Relaxed structures: P-3m1 MgCl2(0001) on P63mc MgTe(10-10)

12 cells of MgCl2(0001) on 4 of MgTe(10-10), with [11-20] along [0001]; the film is strained by +2.9% and −3.0% in the plane and +0.1% along its normal. The learned potential PET-MAD placed the film on the substrate, for up to three pairs of terminations. DFT then relaxed up to 6 Å on each side of the interface, with the rest of the substrate held and the rest of the film rigid, and the same atoms of each slab alone.

The interface (96 Cl, 88 Mg and 40 Te atoms), relaxed in r2SCAN+rVV10:
224
Lattice="0 7.4361 0 -18.2175 0 0 0 0 56" pbc="T T F"
Te -13.665 4.424 7.52
Te -9.111 4.424 7.52
Te -4.556 4.424 7.52
Te -0.002 4.424 7.52
Mg -13.662 6.939 8.38
Mg -9.107 6.939 8.38
Mg -4.553 6.939 8.38
Mg 0.001 6.939 8.38
Mg -15.941 3.749 8.943
Mg -11.387 3.749 8.943
Mg -6.832 3.749 8.943
Mg -2.278 3.749 8.943
Te -15.938 0.881 9.078
Te -11.383 0.881 9.078
Te -6.829 0.881 9.078
Te -2.275 0.881 9.078
Te -15.94 4.636 11.648
Te -11.386 4.636 11.648
Te -6.832 4.636 11.648
Te -2.277 4.636 11.648
Mg -15.942 7.42 11.739
Mg -11.387 7.42 11.739
Mg -6.833 7.42 11.739
Mg -2.279 7.42 11.739
Te -13.663 0.947 12.993
Te -9.109 0.947 12.993
Te -4.554 0.947 12.993
Te 0 0.947 12.993
Mg -13.663 3.738 12.993
Mg -9.109 3.738 12.993
Mg -4.554 3.738 12.993
Mg 0 3.738 12.993
Mg -13.663 0.02 15.622
Mg -9.109 0.02 15.622
Mg -4.554 0.02 15.622
Mg 0 0.02 15.622
Te -13.663 4.665 15.622
Te -9.109 4.665 15.622
Te -4.554 4.665 15.622
Te 0 4.665 15.622
Te -15.94 0.947 16.937
Te -11.386 0.947 16.937
Te -6.832 0.947 16.937
Te -2.277 0.947 16.937
Mg -15.94 3.738 16.937
Mg -11.386 3.738 16.937
Mg -6.832 3.738 16.937
Mg -2.277 3.738 16.937
Mg -15.94 0.02 19.566
Mg -11.386 0.02 19.566
Mg -6.832 0.02 19.566
Mg -2.277 0.02 19.566
Te -15.94 4.665 19.566
Te -11.386 4.665 19.566
Te -6.832 4.665 19.566
Te -2.277 4.665 19.566
Mg -4.554 3.719 20.847
Te -13.663 0.944 20.862
Te -9.108 0.931 20.88
Te -4.554 0.929 20.869
Te -0.001 0.933 20.879
Mg -13.663 3.732 20.857
Mg -9.11 3.722 20.855
Mg 0 3.724 20.856
Mg -4.555 0.027 23.528
Mg -13.663 0.089 23.534
Te -9.097 4.635 23.517
Te -4.557 4.609 23.511
Te -0.017 4.641 23.518
Te -13.663 4.667 23.511
Mg -9.114 0.059 23.556
Mg 0.001 0.066 23.556
Mg -6.832 3.248 24.227
Mg -15.942 3.327 24.247
Mg -11.388 3.317 24.245
Mg -2.282 3.255 24.233
Te -6.819 0.684 24.937
Te -2.294 0.691 24.94
Te -15.931 0.763 24.925
Te -11.396 0.755 24.933
Cl -13.57 1.743 28.286
Cl -1.4 1.774 28.349
Cl -16.61 3.604 28.29
Cl -10.527 3.608 28.284
Cl -4.454 3.603 28.272
Cl -13.563 5.464 28.269
Cl -7.505 5.463 28.301
Cl -1.419 5.459 28.293
Cl -4.466 7.331 28.297
Cl -7.523 1.772 28.365
Cl -16.632 7.303 28.366
Cl -10.506 7.302 28.351
Mg -17.602 1.742 29.719
Mg -11.532 1.737 29.661
Mg -5.46 1.751 29.674
Mg -14.562 3.602 29.652
Mg -8.499 3.614 29.712
Mg -2.423 3.613 29.688
Mg -17.61 5.46 29.706
Mg -11.533 5.462 29.678
Mg -5.458 5.471 29.654
Mg -14.568 7.318 29.664
Mg -8.494 7.325 29.719
Mg -2.425 7.33 29.66
Cl -3.43 1.753 31.047
Cl -12.528 3.603 31.031
Cl -15.549 5.446 31.047
Cl -3.425 5.468 31.036
Cl -12.542 7.318 31.044
Cl -15.554 1.754 31.051
Cl -9.517 1.758 31.076
Cl -6.438 3.623 31.055
Cl -0.381 3.617 31.073
Cl -9.497 5.452 31.075
Cl -6.45 7.319 31.058
Cl -0.41 7.315 31.076
Cl -13.451 1.745 34.148
Cl -7.379 1.745 34.148
Cl -1.306 1.745 34.148
Cl -16.488 3.604 34.148
Cl -10.415 3.604 34.148
Cl -4.343 3.604 34.148
Cl -13.451 5.463 34.148
Cl -7.379 5.463 34.148
Cl -1.306 5.463 34.148
Cl -16.488 7.322 34.148
Cl -10.415 7.322 34.148
Cl -4.343 7.322 34.148
Mg -17.486 1.745 35.517
Mg -11.413 1.745 35.517
Mg -5.341 1.745 35.517
Mg -14.45 3.604 35.517
Mg -8.377 3.604 35.517
Mg -2.305 3.604 35.517
Mg -17.486 5.463 35.517
Mg -11.413 5.463 35.517
Mg -5.341 5.463 35.517
Mg -14.45 7.322 35.517
Mg -8.377 7.322 35.517
Mg -2.305 7.322 35.517
Cl -15.448 1.744 36.886
Cl -9.376 1.744 36.886
Cl -3.303 1.744 36.886
Cl -12.412 3.603 36.886
Cl -6.34 3.603 36.886
Cl -0.267 3.603 36.886
Cl -15.448 5.462 36.886
Cl -9.376 5.462 36.886
Cl -3.303 5.462 36.886
Cl -12.412 7.321 36.886
Cl -6.34 7.321 36.886
Cl -0.267 7.321 36.886
Cl -13.451 1.745 39.997
Cl -7.379 1.745 39.997
Cl -1.306 1.745 39.997
Cl -16.488 3.604 39.997
Cl -10.415 3.604 39.997
Cl -4.343 3.604 39.997
Cl -13.451 5.463 39.997
Cl -7.379 5.463 39.997
Cl -1.306 5.463 39.997
Cl -16.488 7.322 39.997
Cl -10.415 7.322 39.997
Cl -4.343 7.322 39.997
Mg -17.486 1.745 41.367
Mg -11.413 1.745 41.367
Mg -5.341 1.745 41.367
Mg -14.45 3.604 41.367
Mg -8.377 3.604 41.367
Mg -2.305 3.604 41.367
Mg -17.486 5.463 41.367
Mg -11.413 5.463 41.367
Mg -5.341 5.463 41.367
Mg -14.45 7.322 41.367
Mg -8.377 7.322 41.367
Mg -2.305 7.322 41.367
Cl -15.448 1.744 42.735
Cl -9.376 1.744 42.735
Cl -3.303 1.744 42.735
Cl -12.412 3.603 42.735
Cl -6.34 3.603 42.735
Cl -0.267 3.603 42.735
Cl -15.448 5.462 42.735
Cl -9.376 5.462 42.735
Cl -3.303 5.462 42.735
Cl -12.412 7.321 42.735
Cl -6.34 7.321 42.735
Cl -0.267 7.321 42.735
Cl -13.352 1.745 45.81
Cl -7.28 1.745 45.81
Cl -1.207 1.745 45.81
Cl -16.388 3.604 45.81
Cl -10.316 3.604 45.81
Cl -4.243 3.604 45.81
Cl -13.352 5.463 45.81
Cl -7.28 5.463 45.81
Cl -1.207 5.463 45.81
Cl -16.388 7.322 45.81
Cl -10.316 7.322 45.81
Cl -4.243 7.322 45.81
Mg -17.388 1.746 47.177
Mg -11.315 1.746 47.177
Mg -5.243 1.746 47.177
Mg -14.352 3.605 47.177
Mg -8.279 3.605 47.177
Mg -2.207 3.605 47.177
Mg -17.388 5.463 47.177
Mg -11.315 5.463 47.177
Mg -5.243 5.463 47.177
Mg -14.352 7.323 47.177
Mg -8.279 7.323 47.177
Mg -2.207 7.323 47.177
Cl -15.35 1.744 48.552
Cl -9.278 1.744 48.552
Cl -3.205 1.744 48.552
Cl -12.314 3.603 48.552
Cl -6.241 3.603 48.552
Cl -0.169 3.603 48.552
Cl -15.35 5.462 48.552
Cl -9.278 5.462 48.552
Cl -3.205 5.462 48.552
Cl -12.314 7.321 48.552
Cl -6.241 7.321 48.552
Cl -0.169 7.321 48.552

The strained slab of P-3m1 MgCl2(0001) alone (96 Cl and 48 Mg atoms), relaxed in r2SCAN+rVV10:
144
Lattice="0 7.4361 0 -18.2175 0 0 0 0 33.6" pbc="T T F"
Cl -13.569 1.744 6.685
Cl -7.497 1.744 6.684
Cl -1.423 1.744 6.685
Cl -16.604 3.603 6.685
Cl -10.532 3.603 6.684
Cl -4.459 3.603 6.685
Cl -13.567 5.462 6.685
Cl -7.497 5.463 6.685
Cl -1.423 5.462 6.685
Cl -16.605 7.322 6.683
Cl -10.531 7.322 6.684
Cl -4.459 7.321 6.685
Mg -17.603 1.746 8.063
Mg -11.531 1.747 8.063
Mg -5.46 1.747 8.063
Mg -14.568 3.606 8.063
Mg -8.496 3.606 8.062
Mg -2.423 3.605 8.063
Mg -17.603 5.464 8.063
Mg -11.53 5.465 8.063
Mg -5.46 5.465 8.063
Mg -14.568 7.323 8.063
Mg -8.495 7.324 8.064
Mg -2.422 7.324 8.063
Cl -15.564 1.744 9.431
Cl -9.492 1.744 9.431
Cl -3.42 1.744 9.43
Cl -12.528 3.604 9.431
Cl -6.457 3.603 9.43
Cl -0.384 3.603 9.429
Cl -15.564 5.462 9.431
Cl -9.492 5.463 9.431
Cl -3.42 5.463 9.43
Cl -12.529 7.321 9.43
Cl -6.456 7.321 9.431
Cl -0.383 7.322 9.43
Cl -13.443 1.742 12.512
Cl -7.371 1.742 12.512
Cl -1.298 1.742 12.512
Cl -16.48 3.601 12.512
Cl -10.407 3.601 12.512
Cl -4.335 3.601 12.512
Cl -13.443 5.46 12.512
Cl -7.371 5.46 12.512
Cl -1.298 5.46 12.512
Cl -16.48 7.319 12.512
Cl -10.407 7.319 12.512
Cl -4.335 7.319 12.512
Mg -17.478 1.742 13.882
Mg -11.405 1.742 13.882
Mg -5.333 1.742 13.882
Mg -14.442 3.601 13.882
Mg -8.369 3.601 13.882
Mg -2.297 3.601 13.882
Mg -17.478 5.46 13.882
Mg -11.405 5.46 13.882
Mg -5.333 5.46 13.882
Mg -14.442 7.319 13.882
Mg -8.369 7.319 13.882
Mg -2.297 7.319 13.882
Cl -15.44 1.741 15.25
Cl -9.368 1.741 15.25
Cl -3.295 1.741 15.25
Cl -12.404 3.6 15.25
Cl -6.332 3.6 15.25
Cl -0.259 3.6 15.25
Cl -15.44 5.459 15.25
Cl -9.368 5.459 15.25
Cl -3.295 5.459 15.25
Cl -12.404 7.319 15.25
Cl -6.332 7.319 15.25
Cl -0.259 7.319 15.25
Cl -13.443 1.742 18.361
Cl -7.371 1.742 18.361
Cl -1.298 1.742 18.361
Cl -16.48 3.601 18.361
Cl -10.407 3.601 18.361
Cl -4.335 3.601 18.361
Cl -13.443 5.46 18.361
Cl -7.371 5.46 18.361
Cl -1.298 5.46 18.361
Cl -16.48 7.319 18.361
Cl -10.407 7.319 18.361
Cl -4.335 7.319 18.361
Mg -17.478 1.742 19.731
Mg -11.405 1.742 19.731
Mg -5.333 1.742 19.731
Mg -14.442 3.601 19.731
Mg -8.369 3.601 19.731
Mg -2.297 3.601 19.731
Mg -17.478 5.46 19.731
Mg -11.405 5.46 19.731
Mg -5.333 5.46 19.731
Mg -14.442 7.319 19.731
Mg -8.369 7.319 19.731
Mg -2.297 7.319 19.731
Cl -15.44 1.741 21.099
Cl -9.368 1.741 21.099
Cl -3.295 1.741 21.099
Cl -12.404 3.6 21.099
Cl -6.332 3.6 21.099
Cl -0.259 3.6 21.099
Cl -15.44 5.459 21.099
Cl -9.368 5.459 21.099
Cl -3.295 5.459 21.099
Cl -12.404 7.319 21.099
Cl -6.332 7.319 21.099
Cl -0.259 7.319 21.099
Cl -13.344 1.742 24.175
Cl -7.272 1.742 24.175
Cl -1.199 1.742 24.175
Cl -16.38 3.601 24.175
Cl -10.308 3.601 24.175
Cl -4.235 3.601 24.175
Cl -13.344 5.46 24.175
Cl -7.272 5.46 24.175
Cl -1.199 5.46 24.175
Cl -16.38 7.319 24.175
Cl -10.308 7.319 24.175
Cl -4.235 7.319 24.175
Mg -17.38 1.743 25.541
Mg -11.307 1.743 25.541
Mg -5.235 1.743 25.541
Mg -14.344 3.602 25.541
Mg -8.271 3.602 25.541
Mg -2.199 3.602 25.541
Mg -17.38 5.461 25.541
Mg -11.307 5.461 25.541
Mg -5.235 5.461 25.541
Mg -14.344 7.32 25.541
Mg -8.271 7.32 25.541
Mg -2.199 7.32 25.541
Cl -15.342 1.741 26.917
Cl -9.27 1.741 26.917
Cl -3.197 1.741 26.917
Cl -12.306 3.6 26.917
Cl -6.233 3.6 26.917
Cl -0.161 3.6 26.917
Cl -15.342 5.459 26.917
Cl -9.27 5.459 26.917
Cl -3.197 5.459 26.917
Cl -12.306 7.318 26.917
Cl -6.233 7.318 26.917
Cl -0.161 7.318 26.917
